Relaxed surfaces of HgP2 (I4122)

Miller indices refer to the conventional cell with roughly a = 7.5 Å, c = 4.5 Å. A slab's termination, or an adsorbate's site, needn't be the most stable one. Unless it was free, the lattice is the bulk crystal's, which may come from another functional.

A (211) slab (10 Hg and 20 P atoms), relaxed in r2SCAN+rVV10 with the first 9 atoms held:
30
Lattice="5.8675 0 0 -2.6195 8.2796 0 0 0 26.3558" pbc="T T F"
P -0.221 4.637 10.959
Hg 2.061 3.35 11.094
P 2.596 6.456 12.531
Hg 4.994 1.58 13.142
P -0.658 4.193 13.07
P 3.032 4.433 13.276
P -1.967 7.797 13.69
Hg 0.314 6.51 13.824
P 3.469 1.337 15.262
P -0.068 6.005 6.944
P 0.181 0.003 6.953
Hg 0.48 3.746 7.79
P -1.888 6.329 7.908
Hg 3.824 0.517 7.973
P 1.419 1.396 8.123
P 4.319 3.31 9.784
P 1.031 1.07 10.29
P 4.723 1.279 10.538
Hg -1.473 6.828 10.566
P 3.432 7.347 15.785
Hg 3.401 4.746 15.95
P 1.26 7.573 15.994
P 4.758 2.621 16.494
Hg 1.241 1.262 16.78
P 1.826 4.553 18.11
P 4.262 2.233 18.623
Hg -0.567 5.193 18.687
Hg 2.225 8.048 18.765
P 2.074 2.446 18.858
P 3.017 5.786 19.534

A (211) slab (20 Hg and 40 P atoms), relaxed in r2SCAN+rVV10 with the first 22 atoms held:
60
Lattice="5.8675 0 0 0.6284 16.5592 0 0 0 27.7933" pbc="T T F"
Hg 4.994 1.58 11.849
P 5.21 4.193 11.776
Hg 2.375 9.86 11.849
P 2.59 12.473 11.776
P 3.032 4.433 11.983
P 6.28 12.712 11.983
P 3.9 7.797 12.397
P 1.28 16.077 12.397
Hg 0.314 6.51 12.531
Hg 3.562 14.79 12.531
P 3.469 1.337 13.969
P 0.85 9.617 13.969
P 3.463 7.354 14.507
P 0.844 15.633 14.507
Hg 3.248 4.74 14.579
Hg 0.628 13.02 14.579
P 1.286 7.593 14.714
P 4.534 15.873 14.714
P 4.773 2.678 15.127
P 2.154 10.957 15.127
Hg 1.187 1.391 15.262
Hg 4.435 9.67 15.262
Hg 5.348 14.604 7.491
P 4.363 3.223 8.401
P 4.121 9.18 8.403
P 1.723 11.48 8.382
P 0.958 0.974 8.475
Hg 2.073 15.214 9.239
P 4.905 1.247 9.284
Hg 4.656 6.922 9.265
P 2.254 9.51 9.288
Hg 2.116 3.647 9.426
Hg 5.346 11.976 9.378
P 5.595 4.58 9.613
P 2.945 12.838 9.61
P 2.595 6.448 11.236
P 5.848 14.729 11.234
P 1.639 4.432 16.651
P 4.945 12.797 16.668
P 4.262 2.215 17.217
P 1.662 10.471 17.201
Hg 1.485 7.834 17.343
P 2.086 2.412 17.408
P 5.359 10.76 17.408
Hg 5.209 16.266 17.485
P 2.877 5.726 17.933
P 6.258 14.038 17.951
Hg 5.23 4.373 18.258
Hg 2.731 12.556 18.276
P 3.3 15.876 19.44
P 5.823 7.714 19.488
P 2.346 5.329 20.051
Hg 3.431 8.338 20.057
P 5.743 13.648 20.081
Hg 2.446 2.802 20.194
Hg 0.425 11.193 20.179
P 6.038 5.626 20.27
P 3.556 13.81 20.289
P 1.162 8.911 20.923
P 2.673 0.487 21.115

A (110) slab (6 Hg and 12 P atoms), relaxed in r2SCAN+rVV10 with the first 6 atoms held:
18
Lattice="4.5269 0 0 2.2635 5.4133 0 0 0 28.6166" pbc="T T F"
Hg 0 0 12.483
P 1.698 0.943 14.247
P 5.093 4.47 14.247
Hg 3.395 2.707 15.19
P 0.566 0.943 16.133
P 6.225 4.47 16.133
Hg 2.263 0 7.027
P 4.032 0.984 8.807
P 2.758 4.429 8.807
Hg 1.132 2.707 9.925
P 2.848 0.936 10.653
P 3.942 4.477 10.653
Hg 2.263 0 17.957
P 3.952 0.946 19.675
P 2.839 4.467 19.675
Hg 1.132 2.707 21.07
P 2.853 0.929 21.582
P 3.937 4.484 21.582

A (321) slab (12 Hg and 24 P atoms), relaxed in r2SCAN+rVV10 with the first 14 atoms held:
36
Lattice="5.8675 0 0 1.5016 11.7612 0 0 0 25.4775" pbc="T T F"
Hg 2.375 9.907 10.718
P 2.596 6.455 10.915
P 3.9 8.028 11.73
P 5.21 4.379 11.964
P 3.032 4.66 12.109
Hg 6.182 6.808 12.16
Hg 4.994 1.854 12.641
P 6.717 10.163 12.837
P 2.154 11.736 13.653
P 3.463 8.087 13.886
P 1.286 8.368 14.031
Hg 4.435 10.515 14.082
Hg 3.248 5.562 14.563
P 3.469 2.11 14.759
P 1.536 10.478 7.011
P 3.818 8.244 7.437
P 1.261 0.38 7.747
Hg 5.108 11.188 7.768
P 2.052 8.778 8.373
Hg 4.556 6.351 8.837
P 4.269 2.651 8.916
Hg 2.022 3.263 9.78
P 5.544 4.231 9.78
P 0.945 0.568 9.935
P 4.627 0.901 10.212
P 4.723 3.721 15.674
P 0.257 0.086 15.816
P 3.929 0.255 15.941
Hg 1.231 2.642 16.115
Hg 2.279 9.507 16.554
P 1.806 6.087 16.71
Hg 5.299 6.883 17.065
P 4.195 4.088 17.83
P 3.03 7.552 17.857
Hg 4.09 1.629 18.045
P 1.999 4.265 17.972

A (100) slab (16 Hg and 32 P atoms), relaxed in r2SCAN+rVV10 with the first 20 atoms held:
48
Lattice="7.6555 0 0 0 9.0539 0 0 0 29.4511" pbc="T T F"
P 5.742 2.829 11.478
P 5.742 7.356 11.478
P 4.408 1.698 12.812
P 7.076 3.961 12.812
P 4.408 6.225 12.812
P 7.076 8.488 12.812
P 5.742 0.566 14.146
P 5.742 5.093 14.146
Hg 0 2.263 14.726
Hg 3.828 3.395 14.726
Hg 0 6.79 14.726
Hg 3.828 7.922 14.726
P 1.914 0.566 15.305
P 1.914 5.093 15.305
P 3.248 1.698 16.639
P 0.58 3.961 16.639
P 3.248 6.225 16.639
P 0.58 8.488 16.639
P 1.914 2.829 17.974
P 1.914 7.356 17.974
P 1.479 0.768 7.606
Hg 7.024 2.393 7.613
Hg 4.46 3.266 7.613
P 2.348 4.89 7.606
P 3.41 6.305 8.885
P 0.418 8.408 8.885
P 2.975 1.573 9.033
P 0.853 4.086 9.033
P 1.914 7.356 10.161
P 1.914 2.829 10.473
Hg 7.466 1.062 10.693
Hg 4.018 4.597 10.693
Hg 0.043 5.698 10.871
Hg 3.784 9.015 10.871
Hg 7.612 1.171 18.58
Hg 3.871 4.488 18.58
Hg 3.638 0.07 18.758
Hg 0.19 5.589 18.758
P 5.742 7.356 18.978
P 5.742 2.829 19.29
P 4.681 6.1 20.418
P 6.803 8.613 20.418
P 4.245 1.778 20.566
P 7.238 3.881 20.566
P 5.307 0.363 21.845
P 6.176 5.295 21.845
Hg 0.632 6.92 21.838
Hg 3.196 7.793 21.838
